Relaxed surfaces of Ga2SiO5 (P-1)

Miller indices refer to the conventional cell with roughly a = 5.8 Å, b = 7.3 Å, c = 8.1 Å, alpha = 74.1°, beta = 90.0°, gamma = 78.9°. A slab's termination, or an adsorbate's site, needn't be the most stable one. Unless it was free, the lattice is the bulk crystal's, which may come from another functional.

A (010) slab (16 Ga, 40 O and 8 Si atoms), relaxed in r2SCAN:
64
Lattice="5.7861 0 0 0.0023 8.0482 0 0 0 26.3061" pbc="T T F"
O 2.152 1.009 7.024
O 5.05 1.022 7.027
O 5.062 4.633 7.114
O 2.143 5.45 7.113
Ga 5.061 2.791 7.364
Ga 2.143 7.288 7.365
O 3.431 3.034 8.242
Si 5.034 0.01 8.285
Si 2.168 2.025 8.278
O 0.891 3.025 8.272
Ga 3.603 5.039 8.323
O 3.772 7.049 8.251
O 0.525 7.054 8.274
Ga 0.708 5.038 8.362
O 5.021 0.89 9.679
O 2.183 1.16 9.677
O 5.024 4.808 9.714
O 2.178 5.248 9.706
Ga 0.714 1.037 10.902
Ga 3.604 1.014 11.109
Si 4.991 3.963 11.126
Si 2.198 6.128 11.089
O 0.856 7.047 11.129
O 3.691 2.967 11.227
O 0.562 3.054 11.189
O 3.511 7.104 11.179
O 5.184 0.749 12.305
O 2.057 1.242 12.309
Ga 5.136 6.88 12.343
Ga 2.073 3.182 12.42
O 4.905 5.028 12.375
O 2.222 5.093 12.372
Ga 0.737 0.867 13.887
O 0.59 7.004 13.934
O 3.693 7.069 13.932
O 0.753 2.808 13.997
O 3.411 3.3 14.002
Ga 3.462 5.217 13.963
O 2.247 0.995 15.117
O 4.905 1.082 15.079
O 5.087 4.993 15.127
Si 3.605 0.086 15.18
Ga 4.992 3.035 15.197
O 1.956 5.05 15.177
Si 0.615 5.969 15.217
Ga 2.096 3.012 15.404
O 0.627 2.89 16.629
O 3.575 3.159 16.627
O 0.634 6.849 16.6
O 3.575 7.289 16.592
Ga 2.104 7.059 17.944
O 1.919 1.024 18.034
Si 0.642 2.024 18.028
Si 3.562 4.039 18.021
O 2.287 5.043 18.033
Ga 4.995 7.058 17.983
O 5.165 1.015 18.064
O 4.827 5.048 18.055
Ga 3.535 1.258 18.942
Ga 0.67 4.809 18.941
O 0.669 6.648 19.193
O 3.536 7.465 19.193
O 0.658 3.04 19.282
O 3.546 3.027 19.279

A (001) slab (16 Ga, 40 O and 8 Si atoms), relaxed in r2SCAN:
64
Lattice="5.7861 0 0 1.4038 7.1757 0 0 0 28.6527" pbc="T T F"
O 3.817 3.12 7.003
O 1.085 3.186 6.972
Ga 5.402 2.288 7.518
O 0.403 0.493 7.564
Si 2.446 3.512 7.754
O 3.586 0.463 7.997
O 2.286 5.191 8.075
Ga 3.392 6.727 8.196
Ga 6.435 6.376 8.322
O 5.053 5.183 8.688
O 2.399 2.733 9.249
O 5.064 2.639 9.39
Ga 3.675 1.271 9.796
O 2.012 0.078 10.021
Si 5.041 4.182 9.978
O 5.159 0.015 10.121
O 6.386 4.475 10.846
O 3.726 4.431 10.926
Si 0.728 0.289 10.995
Ga 2.099 3.267 11.037
O 0.785 1.805 11.605
O 3.463 1.777 11.619
O 2.174 6.396 12.239
O 4.99 6.491 12.604
Ga 3.598 5.08 12.783
Ga 6.485 5.291 12.761
O 2.024 3.852 12.868
Si 3.558 0.916 13.012
O 5.152 3.97 13.329
Ga 0.659 2.373 13.423
O 4.923 1.205 13.859
O 2.265 1.274 13.944
O 3.514 5.454 14.709
O 6.643 5.523 14.794
Ga 5.12 4.355 15.23
O 0.627 2.758 15.324
Si 2.222 5.812 15.641
O 3.755 2.875 15.785
Ga 5.08 1.437 15.891
Ga 2.182 1.647 15.87
O 0.789 0.237 16.049
O 3.605 0.332 16.414
O 4.994 4.922 17.048
O 2.316 4.951 17.033
Ga 3.68 3.461 17.616
O 2.053 2.297 17.726
Si 5.051 6.439 17.658
O 5.18 2.252 17.806
O 6.406 6.713 18.532
O 3.767 6.65 18.632
Si 0.739 2.545 18.674
Ga 2.104 5.457 18.857
O 6.501 4.089 19.263
O 3.38 3.995 19.404
O 0.727 1.545 19.965
Ga 5.13 0.351 20.331
Ga 2.387 0 20.457
O 3.494 1.537 20.578
O 2.194 6.265 20.656
Si 3.333 3.216 20.899
Ga 6.163 4.44 21.134
O 5.376 6.235 21.089
O 1.962 3.608 21.65
O 4.694 3.542 21.681

A (101) slab (24 Ga, 60 O and 12 Si atoms), relaxed in r2SCAN:
96
Lattice="7.3117 0 0 1.0896 9.8534 0 0 0 28.426" pbc="T T F"
O 1.781 2.122 7.048
O 6.37 2.456 7.576
Ga 3.086 0.999 7.842
O 5.594 9.777 7.949
O 5.367 4.929 8.042
Ga 2.215 3.55 8.173
Ga 0.322 1.387 8.29
O 3.884 2.725 8.31
Si 5.399 3.356 8.473
O 1.685 0.135 8.673
O 2.358 5.233 8.661
Ga 5.741 6.222 9.222
O 1.641 7.593 9.432
O 6.615 0.2 9.518
O 1.126 2.717 9.508
Si 6.151 9.525 9.451
Si 1.612 6.071 9.83
O 5.927 7.938 9.827
O 7.367 5.501 9.904
O 5.739 3.165 10.079
Ga 2.043 9.167 10.249
O 4.233 0.563 10.578
O 4.901 5.69 10.837
Si 1.58 2.486 11.048
O 3.088 3.136 11.156
Ga 6.509 4.555 11.32
O 1.585 0.898 11.388
Ga 4.8 2.131 11.433
O 2.172 5.839 11.368
O 3.593 8.279 11.42
O 0.552 3.352 11.988
Ga 5.21 7.21 11.968
O 1.05 8.629 12.019
Ga 3.583 4.719 12.118
Ga 4.09 9.82 12.415
O 6.183 1.197 12.507
O 5.3 3.649 12.544
O 6.707 6.097 12.605
Ga 2.36 7.404 12.657
O 5.827 8.825 12.739
Si 7.328 9.478 12.961
O 3.536 1.543 13.246
O 3.942 6.296 13.209
Ga 6.782 2.755 13.546
O 2.81 4.035 13.824
O 3.242 8.895 13.907
Si 7.245 5.957 14.14
O 1.496 6.489 14.116
O 1.126 1.941 14.31
Si 2.689 2.472 14.286
O 7.781 9.388 14.519
O 7.124 4.395 14.602
Ga 3.152 5.675 14.88
O 5.992 2.133 15.217
O 6.398 6.886 15.18
Si 3.696 8.805 15.465
O 5.197 9.458 15.687
Ga 0.263 1.026 15.769
O 3.227 2.332 15.821
O 4.634 4.781 15.882
O 3.751 7.233 15.919
Ga 6.934 8.463 16.011
Ga 6.351 3.71 16.308
O 2.07 5.078 16.438
O 2.662 9.654 16.407
Ga 4.724 1.219 16.458
O 6.341 0.151 17.006
Ga 5.134 6.299 16.993
O 1.037 7.532 17.038
O 0.45 2.59 17.058
Ga 3.425 3.874 17.106
O 6.846 5.294 17.27
Si 1.042 5.943 17.378
O 5.033 2.739 17.589
O 5.701 7.866 17.847
Ga 1.669 9.116 18.177
O 4.195 5.265 18.347
O 2.566 2.928 18.522
O 4.007 0.492 18.599
Si 1.011 2.358 18.596
O 1.496 5.713 18.918
O 3.318 8.23 18.908
O 0.981 0.836 18.994
Si 4.873 8.757 18.975
Ga 4.193 2.207 19.204
O 7.576 3.197 19.765
O 0.937 8.294 19.753
Si 4.535 5.073 19.952
O 6.05 5.704 20.116
Ga 2.3 7.043 20.136
Ga 7.719 4.879 20.253
O 4.566 3.501 20.384
O 5.43 8.506 20.477
Ga 6.848 7.431 20.584
O 3.564 5.974 20.85
O 0.841 6.307 21.378
